Relaxed structures from a DFT study of these cases:
- bis(cyclopentadienyl)ruthenium adsorbed on a full inhibitor layer of butanethiol (bound by BuSH → C4H9S* + ½ H2; 5.6 per nm²) on bare TiN(100)
- the reaction RuCp2 → C10H9Ru* + H* (by C-H scission, on the surface's metal atoms; RuCp2 = bis(cyclopentadienyl)ruthenium) at a full inhibitor layer of butanethiol (bound by BuSH → C4H9S* + ½ H2; 5.6 per nm²) on bare TiN(100)
- the reaction RuCp2 → C10H9Ru* + H* (by C-H scission, with the H going to the surface's N; RuCp2 = bis(cyclopentadienyl)ruthenium) at a full inhibitor layer of butanethiol (bound by BuSH → C4H9S* + ½ H2; 5.6 per nm²) on bare TiN(100)
- the reaction [C4H9S]* + RuCp2 → C5H5* + [C4H9S]Ru(C5H5) (RuCp2 = bis(cyclopentadienyl)ruthenium) at a full inhibitor layer of butanethiol (bound by BuSH → C4H9S* + ½ H2; 5.6 per nm²) on bare TiN(100)
- bis(cyclopentadienyl)ruthenium adsorbed on a full inhibitor layer of butanethiol (bound by BuSH → C4H9S* + ½ H2; 5.6 per nm²), less one molecule per cell, on bare TiN(100)
- the reaction RuCp2 → C10H9Ru* + H* (by C-H scission, with the H going to the surface's N; RuCp2 = bis(cyclopentadienyl)ruthenium) at a full inhibitor layer of butanethiol (bound by BuSH → C4H9S* + ½ H2; 5.6 per nm²), less one molecule per cell, on bare TiN(100)
- the reaction RuCp2 → C10H9Ru* + H* (by C-H scission, on the surface's metal atoms; RuCp2 = bis(cyclopentadienyl)ruthenium) at a full inhibitor layer of butanethiol (bound by BuSH → C4H9S* + ½ H2; 5.6 per nm²), less one molecule per cell, on bare TiN(100)
- the reaction [C4H9S]* + RuCp2 → C5H5* + [C4H9S]Ru(C5H5) (RuCp2 = bis(cyclopentadienyl)ruthenium) at a full inhibitor layer of butanethiol (bound by BuSH → C4H9S* + ½ H2; 5.6 per nm²), less one molecule per cell, on bare TiN(100)

They can include metastable forms and reference structures, such as a clean host or a free molecule. Learned potentials proposed many of the starting structures, and made any amorphous part.

A slab (C46H91N80RuS9Ti80), relaxed in r2SCAN+rVV10 with the first 80 atoms held:
307
Lattice="13.3585 0 0 0 13.3585 0 0 0 32.5" pbc="T T F"
N 0 0 6
N 6.679 0 6
Ti 4.676 0.668 6
Ti 11.355 0.668 6
N 2.672 1.336 6
N 9.351 1.336 6
Ti 0.668 2.004 6
Ti 7.347 2.004 6
N 5.343 2.672 6
N 12.023 2.672 6
Ti 3.34 3.34 6
Ti 10.019 3.34 6
N 1.336 4.008 6
N 8.015 4.008 6
Ti 6.011 4.676 6
Ti 12.691 4.676 6
N 4.008 5.343 6
N 10.687 5.343 6
Ti 2.004 6.011 6
Ti 8.683 6.011 6
N 0 6.679 6
N 6.679 6.679 6
Ti 4.676 7.347 6
Ti 11.355 7.347 6
N 2.672 8.015 6
N 9.351 8.015 6
Ti 0.668 8.683 6
Ti 7.347 8.683 6
N 5.343 9.351 6
N 12.023 9.351 6
Ti 3.34 10.019 6
Ti 10.019 10.019 6
N 1.336 10.687 6
N 8.015 10.687 6
Ti 6.011 11.355 6
Ti 12.691 11.355 6
N 4.008 12.023 6
N 10.687 12.023 6
Ti 2.004 12.691 6
Ti 8.683 12.691 6
Ti 0 0 8.112
Ti 6.679 0 8.112
N 4.676 0.668 8.112
N 11.355 0.668 8.112
Ti 2.672 1.336 8.112
Ti 9.351 1.336 8.112
N 0.668 2.004 8.112
N 7.347 2.004 8.112
Ti 5.343 2.672 8.112
Ti 12.023 2.672 8.112
N 3.34 3.34 8.112
N 10.019 3.34 8.112
Ti 1.336 4.008 8.112
Ti 8.015 4.008 8.112
N 6.011 4.676 8.112
N 12.691 4.676 8.112
Ti 4.008 5.343 8.112
Ti 10.687 5.343 8.112
N 2.004 6.011 8.112
N 8.683 6.011 8.112
Ti 0 6.679 8.112
Ti 6.679 6.679 8.112
N 4.676 7.347 8.112
N 11.355 7.347 8.112
Ti 2.672 8.015 8.112
Ti 9.351 8.015 8.112
N 0.668 8.683 8.112
N 7.347 8.683 8.112
Ti 5.343 9.351 8.112
Ti 12.023 9.351 8.112
N 3.34 10.019 8.112
N 10.019 10.019 8.112
Ti 1.336 10.687 8.112
Ti 8.015 10.687 8.112
N 6.011 11.355 8.112
N 12.691 11.355 8.112
Ti 4.008 12.023 8.112
Ti 10.687 12.023 8.112
N 2.004 12.691 8.112
N 8.683 12.691 8.112
Ti 4.692 0.639 10.2
Ti 11.383 0.667 10.238
N 2.679 1.332 10.207
Ti 0.639 1.97 10.179
Ti 7.362 2.02 10.234
Ti 3.363 3.354 10.218
N 1.334 4.007 10.225
Ti 6.003 4.669 10.232
Ti 12.651 4.671 10.24
Ti 2.001 6.029 10.201
N 13.348 6.685 10.25
Ti 4.677 7.35 10.223
Ti 11.332 7.35 10.229
Ti 0.647 8.708 10.234
Ti 7.335 8.676 10.231
Ti 3.317 10.006 10.241
Ti 10.056 10.022 10.237
Ti 6.018 11.352 10.212
Ti 12.689 11.379 10.248
Ti 1.98 12.672 10.202
Ti 8.673 12.696 10.243
N 0.004 13.349 10.244
N 6.683 0.007 10.258
N 9.367 1.336 10.293
N 5.345 2.659 10.261
N 12.019 2.672 10.255
Ti 10.026 3.347 10.278
N 8.018 4.02 10.284
N 10.685 5.343 10.267
N 3.998 5.351 10.259
Ti 8.714 6.011 10.251
N 6.68 6.67 10.269
N 2.661 8.014 10.264
N 9.342 8.031 10.278
N 5.331 9.357 10.263
N 12.027 9.359 10.274
N 1.323 10.688 10.277
N 8.024 10.677 10.265
N 4.003 12.005 10.259
N 10.682 12.03 10.274
N 11.434 0.665 12.243
Ti 2.685 1.33 12.177
N 0.738 1.985 12.194
Ti 1.369 4.019 12.202
N 6.056 11.383 12.239
N 2.035 12.715 12.223
N 4.613 0.617 12.263
N 7.406 2.033 12.265
Ti 12.152 2.623 12.346
N 5.907 4.629 12.266
N 1.933 5.983 12.257
N 8.733 6.056 12.297
Ti 13.355 6.679 12.252
N 4.709 7.377 12.269
N 11.339 7.364 12.337
N 7.259 8.647 12.277
N 0.688 8.677 12.312
N 3.263 9.984 12.294
N 10.083 10.057 12.284
N 12.671 11.396 12.337
N 8.604 12.651 12.303
Ti 6.642 0.03 12.369
Ti 9.335 1.221 12.385
Ti 5.31 2.635 12.356
N 3.332 3.334 12.394
Ti 7.903 4.06 12.378
N 12.716 4.662 12.361
Ti 3.98 5.356 12.355
Ti 6.66 6.679 12.372
Ti 2.663 7.994 12.371
Ti 9.322 8.066 12.386
Ti 5.321 9.37 12.368
Ti 1.304 10.736 12.388
Ti 8.013 10.69 12.356
Ti 4.03 11.986 12.358
Ti 10.71 12.037 12.381
Ti 10.731 5.441 12.519
Ti 12.046 9.33 12.51
N 10.023 3.304 12.554
Ti 0.057 0.037 12.734
H 10.089 3.493 13.579
H 1.914 1.966 14.296
S 10.205 0.011 14.531
S 6.244 1.451 14.497
S 7.357 5.416 14.476
S 3.52 6.847 14.531
S 8.796 9.463 14.506
S 4.954 10.819 14.492
H 1.193 3.561 14.589
S 1.244 12.313 14.611
S 12.898 1.775 14.662
C 10.925 5.471 14.675
S 12.827 8.964 14.788
C 1.204 2.508 14.928
H 12.886 4.474 15.078
H 5.093 4.758 15.061
H 6.568 8.731 15.125
H 8.391 11.925 15.221
H 9.219 6.745 15.337
H 2.795 10.08 15.301
H 4.14 0.65 15.432
C 12.099 5.115 15.435
H 1.339 6.223 15.435
C 6.058 4.792 15.577
C 10.169 6.306 15.571
C 7.532 8.799 15.638
C 8.878 12.803 15.649
H 8.14 0.246 15.683
H 8.745 2.176 15.67
C 3.795 10.177 15.736
H 12.498 12.046 15.726
C 5.174 0.732 15.787
H 6.333 3.766 15.82
C 2.36 6.265 15.827
H 7.828 7.783 15.9
H 5.537 13.071 15.94
H 10.787 8.752 16.024
H 4.139 9.17 15.983
H 2.669 5.248 16.087
H 11.379 10.391 16.07
C 0.18 11.982 16.052
C 11.685 9.347 16.163
C 1.782 2.462 16.331
H 2.764 2.953 16.276
H 0.388 10.944 16.304
H 5.534 6.63 16.547
H 1.985 1.42 16.587
H 11.217 1.614 16.626
C 9.199 2.578 16.561
Ru 10.411 4.392 16.61
H 7 10.619 16.647
C 12.065 5.732 16.721
H 3.364 12.043 16.708
C 5.99 5.673 16.819
C 10.849 6.467 16.808
H 1.894 8.104 16.824
C 7.429 9.644 16.9
H 0.03 0.528 17.026
H 4.777 2.496 16.955
C 3.783 11.067 16.971
C 5.285 1.536 17.075
C 10.495 2.271 17.082
H 7.011 5.901 17.147
C 2.434 7.18 17.051
H 9.718 11.475 17.125
C 9.414 12.523 17.052
H 0.828 4.18 17.162
H 3.48 7.463 17.21
H 10.312 13.118 17.227
H 6.341 1.768 17.252
H 7.603 3.932 17.346
H 8.435 9.831 17.289
H 4.816 11.248 17.287
C 0.4 12.885 17.258
H 13.3 2.7 17.407
C 0.949 3.124 17.411
C 8.586 3.516 17.443
H 12.789 5.624 17.508
C 12.292 9.079 17.533
H 1.47 12.977 17.473
H 12.632 8.043 17.587
H 5.587 8.789 17.617
H 4.203 4.818 17.659
H 10.505 7.031 17.659
H 13.184 9.691 17.686
H 1.983 10.247 17.807
H 8.113 0.555 18.023
C 5.232 5.028 17.972
C 6.603 8.965 17.986
H 7.497 12.271 18.012
C 3.012 10.445 18.127
C 8.406 12.866 18.144
H 3.661 0.639 18.172
H 5.678 4.057 18.201
H 0.879 6.227 18.194
H 7.027 7.976 18.184
H 12.008 12.102 18.21
C 4.736 0.808 18.295
C 10.678 3.026 18.279
C 1.905 6.562 18.342
H 3.447 9.466 18.344
H 5.194 13.174 18.349
C 9.5 3.8 18.499
H 10.385 8.774 18.5
C 13.033 12.356 18.491
H 2.483 5.664 18.577
H 10.975 10.404 18.601
C 11.297 9.361 18.656
C 1.589 2.987 18.783
H 2.582 3.443 18.798
H 0.145 11.424 18.817
H 11.56 3.033 18.903
H 4.823 6.871 19.047
H 1.711 1.936 19.054
H 6.139 10.756 19.127
C 5.237 5.879 19.234
H 2.539 12.251 19.247
H 9.331 4.482 19.319
H 1.333 8.4 19.34
C 6.554 9.758 19.284
H 12.52 0.913 19.363
C 3.002 11.275 19.403
C 1.928 7.507 19.536
C 8.973 12.662 19.541
C 5.004 1.55 19.597
H 4.527 2.532 19.603
H 0.99 3.467 19.56
H 6.257 6.014 19.603
H 6.077 1.703 19.739
H 7.555 9.885 19.702
H 9.294 11.628 19.696
H 9.843 13.306 19.696
C 13.003 13.336 19.654
H 2.942 7.832 19.78
H 4.016 11.448 19.771
H 0.651 0.216 20.005
H 4.652 5.417 20.033
C 11.86 9.074 20.04
H 5.938 9.256 20.035
H 12.188 8.035 20.127
H 2.444 10.767 20.194
H 12.727 9.705 20.251
H 8.238 12.901 20.313
H 1.518 7.02 20.424
H 4.626 0.993 20.457
H 12.449 12.923 20.5
H 11.118 9.258 20.819
